Relaxed surfaces of Dy2Ge2O7 (Fd-3m)

Miller indices refer to the conventional cell with roughly a = 9.9 Å. A slab's termination, or an adsorbate's site, needn't be the most stable one. Unless it was free, the lattice is the bulk crystal's, which may come from another functional.

A (211) slab (24 Dy, 24 Ge and 84 O atoms), relaxed in r2SCAN:
132
Lattice="7.0071 0 0 0 17.1639 0 0 0 27.4767" pbc="T T F"
O 3.131 8.47 7.342
O 0.624 9.381 7.304
Dy 4.357 3.487 7.839
O 6.265 4.693 7.816
O 5.26 1.251 7.962
O 3.225 5.287 8.046
Ge 1.78 8.326 8.404
Dy 4.943 8.334 8.438
Ge 0.19 10.621 8.437
O 5.26 15.23 8.366
O 2.422 2.138 8.502
O 5.478 10.573 8.499
O 1.783 15.163 8.583
Ge 5.25 16.942 8.816
Dy 1.8 0.15 8.871
O 0.345 7.335 8.99
O 0.53 12.163 9.191
Ge 6.746 5.466 9.316
O 5.17 6.41 9.504
O 3.185 11.993 9.594
Dy 3.453 14.263 9.609
Ge 3.418 5.816 9.725
O 1.264 9.752 9.73
Dy 0.044 14.409 9.653
O 2.94 7.689 9.755
O 6.746 16.856 9.824
O 3.797 16.798 9.862
O 4.066 3.832 10.006
O 6.714 3.797 10.17
O 1.712 5.261 10.269
Dy 1.863 2.988 10.43
O 5.202 9.14 10.59
Dy 5.025 11.364 10.658
Ge 1.799 11.573 10.712
O 5.288 13.545 10.668
Ge 5.326 2.959 10.982
O 1.77 0.468 11.097
O 1.678 13.371 11.081
Dy 0.043 8.353 11.299
O 3.922 1.851 11.521
O 6.64 1.813 11.559
O 3.766 6.115 11.629
O 6.669 6.167 11.591
Ge 3.518 0.013 11.744
Ge 0.014 -0.002 11.765
O 0.326 11.018 11.78
O 0.351 15.326 11.841
O 3.154 15.29 11.846
Dy 3.626 8.476 11.891
O 3.066 10.827 11.881
O 5.256 16.667 12.275
O 5.276 3.865 12.517
O 1.792 3.545 12.631
Dy 1.665 5.706 12.638
O 1.673 7.929 12.674
Ge 1.746 14.299 12.687
Dy 5.152 14.256 12.719
Ge 5.276 5.765 12.765
O 5.198 11.82 13.1
O 5.266 7.616 13.183
O 3.138 13.237 13.43
O 0.357 0.411 13.519
O 3.183 0.426 13.509
O 0.293 13.311 13.467
Ge 6.971 11.446 13.648
Dy 0.04 2.822 13.73
Dy 3.543 2.899 13.746
Ge 3.468 11.439 13.828
O 3.861 5.311 13.958
O 6.687 5.296 13.967
O 3.796 9.574 14.01
O 6.642 9.648 14.047
O 1.762 15.269 14.294
O 1.694 11.065 14.377
Ge 1.773 17.12 14.711
Dy 5.168 0.015 14.838
O 5.296 2.177 14.846
Dy 1.649 8.629 14.757
Ge 5.249 8.586 14.789
O 5.177 14.956 14.803
O 1.772 1.856 14.96
O 1.753 6.218 15.202
O 3.855 7.559 15.636
O 6.657 7.596 15.631
O 6.569 12.059 15.595
Dy 0.122 14.409 15.586
Ge 0.015 5.708 15.733
Ge 3.518 5.723 15.711
O 3.83 11.867 15.697
O 0.262 16.77 15.847
O 3.136 3.908 15.918
O 3.165 16.718 15.886
O 0.419 3.87 15.956
Dy 3.547 14.532 16.178
O 5.273 5.254 16.379
O 5.181 9.514 16.396
Ge 1.823 2.762 16.495
O 1.784 9.34 16.809
Ge 5.303 11.313 16.765
Dy 1.521 11.522 16.819
O 1.698 13.745 16.887
Dy 5.367 2.733 17.047
O 5.215 0.46 17.208
O 3.21 1.924 17.307
O 0.562 1.889 17.471
O 0.294 6.087 17.615
O 3.242 6.029 17.653
O 4.767 13.133 17.747
O 6.444 15.196 17.721
Dy 3.548 8.477 17.824
Ge 6.921 17.069 17.752
Dy 6.956 8.623 17.868
O 6.689 10.892 17.883
O 1.667 16.475 17.973
Ge 3.242 0.256 18.16
O 4.033 10.722 18.286
O 3.848 15.55 18.486
Dy 5.304 5.571 18.605
Ge 1.746 5.943 18.661
O 5.286 7.722 18.893
O 5.926 3.583 18.975
O 1.975 12.312 18.978
Ge 3.693 12.264 19.04
Dy 1.439 14.551 19.039
O 1.756 7.655 19.111
Ge 5.283 14.559 19.073
O 6.728 0.434 19.431
O 1.756 4.47 19.514
Dy 0.853 2.234 19.638
O 2.761 1.029 19.661
O 6.635 14.415 20.134
O 4.128 13.504 20.173

A (331) slab (20 Dy, 20 Ge and 70 O atoms), relaxed in r2SCAN with the first 45 atoms held:
110
Lattice="7.0071 0 0 3.5036 15.2717 0 0 0 28.5026" pbc="T T F"
O 8.759 9.243 11.978
O 5.255 8.778 12.088
O 7.346 14.39 12.217
O 10.172 14.39 12.217
O 1.752 6.366 12.656
Ge 3.504 5.626 12.83
Ge 7.007 5.626 12.83
Dy 5.255 13.262 12.83
Ge 8.759 13.262 12.83
O 5.255 4.887 13.005
O 3.165 12.134 13.444
O 7.346 12.134 13.444
O 1.752 2.475 13.573
O 5.255 2.009 13.683
O 3.842 7.156 13.922
O 6.669 7.156 13.922
Dy 3.504 0.804 13.967
Dy 7.007 0.804 13.967
Ge 5.255 8.44 13.967
Dy 8.759 8.44 13.967
O 3.842 9.723 14.012
O 6.669 9.723 14.012
O 5.255 14.87 14.251
O 8.759 14.404 14.361
O 3.165 4.745 14.49
O 7.346 4.745 14.49
O 5.255 11.993 14.929
Ge 1.752 3.617 15.104
Dy 5.255 3.617 15.104
Ge 3.504 11.253 15.104
Ge 7.007 11.253 15.104
O 8.759 10.513 15.278
O 3.165 2.489 15.717
O 7.346 2.489 15.717
O 5.255 8.102 15.847
O 1.752 7.636 15.956
Dy 3.504 6.43 16.241
Dy 7.007 6.43 16.241
O 3.165 12.783 16.195
O 7.346 12.783 16.195
Dy 5.255 14.066 16.241
Ge 8.759 14.066 16.241
O 3.842 0.078 16.286
O 6.669 0.078 16.286
O 5.255 5.225 16.525
O 3.231 2.953 7.8
O 7.279 2.953 7.8
Dy 5.255 1.829 8.369
Ge 1.752 2.146 8.498
O 0.356 0.792 9.025
O 3.148 0.792 9.025
O 1.752 6.028 9.022
O 5.255 6.332 9.058
Dy 3.536 4.939 9.339
Dy 6.975 4.939 9.339
O 5.255 3.488 9.658
O 1.752 3.2 9.964
O 3.752 8.74 10.024
O 6.759 8.74 10.024
O 5.255 0.593 10.367
Ge 5.255 7.69 10.444
Dy 8.759 7.642 10.482
Ge 0.099 0.155 10.694
Ge 3.404 0.155 10.694
O 5.255 14.655 10.921
O 3.846 6.431 11.202
O 6.664 6.431 11.202
O 8.759 12.065 11.348
O 5.255 11.703 11.384
Dy 3.52 10.476 11.555
Dy 6.991 10.476 11.555
Ge 1.752 2.911 11.747
Dy 5.255 2.946 11.695
O 3.194 1.602 11.765
O 7.316 1.602 11.765
O 3.183 4.079 11.842
O 7.328 4.079 11.842
O 1.752 4.773 16.653
O 3.822 10.37 16.775
O 6.689 10.37 16.775
Dy 8.759 9.371 17.221
Ge 3.418 1.628 17.261
Ge 7.092 1.628 17.261
Ge 5.255 9.278 17.268
O 5.255 2.187 17.448
O 1.752 0.889 17.544
O 3.788 8.046 17.93
O 6.723 8.046 17.93
O 8.759 13.578 18.151
O 5.255 13.237 18.282
Ge 1.752 4.315 18.391
O 3.17 3.084 18.462
O 7.34 3.084 18.462
Dy 3.48 12.115 18.501
Dy 7.03 12.115 18.501
Dy 5.255 4.34 18.605
O 3.149 5.528 18.822
O 7.362 5.528 18.822
O 5.255 10.276 18.797
O 8.759 10.697 18.911
Ge 3.589 7.268 19.538
Ge 6.922 7.268 19.538
O 5.255 6.388 19.703
O 8.759 7.716 19.751
Ge 5.255 10.023 20.572
O 3.881 8.566 20.746
O 6.63 8.566 20.746
Dy 8.759 9.816 20.803
O 3.773 11.056 20.835
O 6.738 11.056 20.835
